Relaxed structures: Fm-3m SrO(100) on Fm-3m MnS(100)

2 cells of SrO(100) on 1 of MnS(100), with [011] along [011]; the film is strained by +0.1% and −0.3% in the plane and +0.3% along its normal. The learned potential PET-MAD placed the film on the substrate, for up to three pairs of terminations. DFT then relaxed up to 6 Å on each side of the interface, with the rest of the substrate held and the rest of the film rigid, and the same atoms of each slab alone.

The interface (14 Mn, 14 O, 14 S and 14 Sr atoms), relaxed in r2SCAN+rVV10:
56
Lattice="3.646 0 0 0 7.261 0 0 0 48" pbc="T T F"
S 1.822 1.75 7.115
S 1.822 5.382 7.115
Mn 3.644 3.568 7.302
Mn 3.644 7.199 7.3
Mn 1.822 1.754 9.734
Mn 1.822 5.384 9.734
S 3.646 3.567 9.818
S 0 7.198 9.816
S 1.823 1.753 12.39
Mn 0 3.568 12.39
S 1.823 5.383 12.39
Mn 0 7.199 12.39
Mn 1.823 1.768 14.963
S 0 3.584 14.963
Mn 1.823 5.399 14.963
S 0 7.214 14.963
S 1.823 1.784 17.536
Mn 0 3.599 17.536
S 1.823 5.415 17.536
Mn 0 7.23 17.536
Mn 1.827 1.741 20.077
S 0.003 3.606 20.092
Mn 1.826 5.481 20.095
S 0.003 7.233 20.124
S 1.829 1.795 22.646
Mn 0.006 3.619 22.551
S 1.829 5.413 22.654
Mn 0.008 7.247 23.136
O 0.009 7.235 25.271
Sr 1.833 1.853 25.484
Sr 1.833 5.356 25.487
O 0.009 3.604 25.635
Sr 0.011 7.233 28.033
O 1.834 1.756 28.055
Sr 0.011 3.602 28.073
O 1.834 5.448 28.055
Sr 1.834 1.787 30.62
O 0.011 3.602 30.62
Sr 1.834 5.417 30.62
O 0.011 7.232 30.62
O 1.834 1.787 33.202
Sr 0.011 3.602 33.202
O 1.834 5.417 33.202
Sr 0.011 7.232 33.202
Sr 1.834 1.787 35.783
O 0.011 3.602 35.783
Sr 1.834 5.417 35.783
O 0.011 7.232 35.783
O 1.832 1.788 38.363
Sr 0.011 3.604 38.364
O 1.832 5.418 38.363
Sr 0.011 7.234 38.364
O 0.01 3.598 40.845
O 0.01 7.228 40.845
Sr 1.834 1.787 40.916
Sr 1.834 5.417 40.916

The strained slab of Fm-3m SrO(100) alone (14 O and 14 Sr atoms), relaxed in r2SCAN+rVV10:
28
Lattice="3.646 0 0 0 7.261 0 0 0 28.8" pbc="T T F"
Sr 1.836 1.784 6.702
Sr 1.836 5.414 6.702
O 0.013 3.598 6.761
O 0.013 7.228 6.761
O 1.836 1.784 9.223
Sr 0.013 3.599 9.248
O 1.836 5.415 9.223
Sr 0.013 7.23 9.248
Sr 1.836 1.784 11.819
O 0.013 3.599 11.819
Sr 1.836 5.415 11.819
O 0.013 7.23 11.819
O 1.836 1.784 14.4
Sr 0.013 3.599 14.4
O 1.836 5.415 14.4
Sr 0.013 7.23 14.4
Sr 1.836 1.784 16.982
O 0.013 3.599 16.982
Sr 1.836 5.415 16.982
O 0.013 7.23 16.982
O 1.835 1.785 19.562
Sr 0.014 3.601 19.563
O 1.835 5.416 19.562
Sr 0.014 7.232 19.563
O 0.012 3.595 22.043
O 0.012 7.226 22.043
Sr 1.836 1.784 22.115
Sr 1.836 5.415 22.115
